Sr4Cd2Bi3Sb (Cm)

Sr4Cd2Bi3Sb was derived from Ba2CdSb2 (Cmc21; itself a constructed crystal) by replacing Ba by Sr, then replacing 75% of the Sb by Bi in an ordered pattern.

We optimised the atoms and lattice with plane-wave HSE06 in VASP, keeping the symmetry. We then ran TASK (GPAW) on the result. For comparison we relaxed it with r2SCAN (VASP) and the machine-learned potential MACE-MPA-0.

Computing times, on virtual CPUs of a shared Intel Xeon server
Method | k-points | One run
HSE06 (VASP) | 3×2×3 | not given
r2SCAN (VASP) | 5×3×5 | not given
TASK (GPAW) | 5×3×5 | 11 min on 4 CPUs
MACE-MPA-0 | n/a | under 1 s on 1 CPU
One run is the wall time to compute the 10-atom cell from scratch, at fixed geometry with those k-points, plus any analysis of its bands, orbitals and charges, which differs between methods. Semilocal runs correct the energies, forces and stresses of HSE06 (VASP) for a coarse k-mesh, and a single run's time leaves them out.

Spin-orbit coupling is left out of the properties listed below, though the crystal holds Bi and Sb. TASK is a meta-GGA for band gaps, whose exchange depends strongly on the kinetic energy density, with LDA correlation. The HSE06 k-mesh is coarse, which can put its gap about 0.05 eV off.

Monoclinic, Cm (No. 8), with a = 18.280 Å, b = 4.860 Å, c = 7.929 Å, β = 90.2°
Cd 2a (0.5930, 0, 0.340), 2a (0.4059, 0, 0.846)
Bi 2a (0.8260, 0, 0.744), 2a (0.1740, 0, 0.242), 2a (0.5674, 0, 0.720)
Sb 2a (0.4342, 0, 0.218)
Sr 2a (0.9744, 0, 0.502), 2a (0.0237, 0, 0.005), 2a (0.8002, 0, 0.177), 2a (0.2011, 0, 0.675)

Band gap (eV): HSE06 gives 0.61, r2SCAN gives 0.52, TASK gives 1.07
Formation energy (eV/atom): HSE06 gives −0.873, r2SCAN gives −0.925, MACE-MPA-0 gives −0.745
Volume per atom (Å³): HSE06 gives 35.22, r2SCAN gives 35.25, MACE-MPA-0 gives 34.86
Bulk modulus (GPa): MACE-MPA-0 gives 26
Harmonic-mean electron mass (m_e): r2SCAN gives 0.064
Harmonic-mean hole mass (m_e): r2SCAN gives 0.14

In HSE06 the valence edge is mainly Bi p. PBEsol in the program VASP disagrees on the band gap, giving 0.10 eV. Local-orbital vdW-DF-cx in the program SIESTA disagrees on the band gap, giving 0.15 eV.

At 0 K, MACE-MPA-0 finds no imaginary vibration in a supercell of 40 atoms.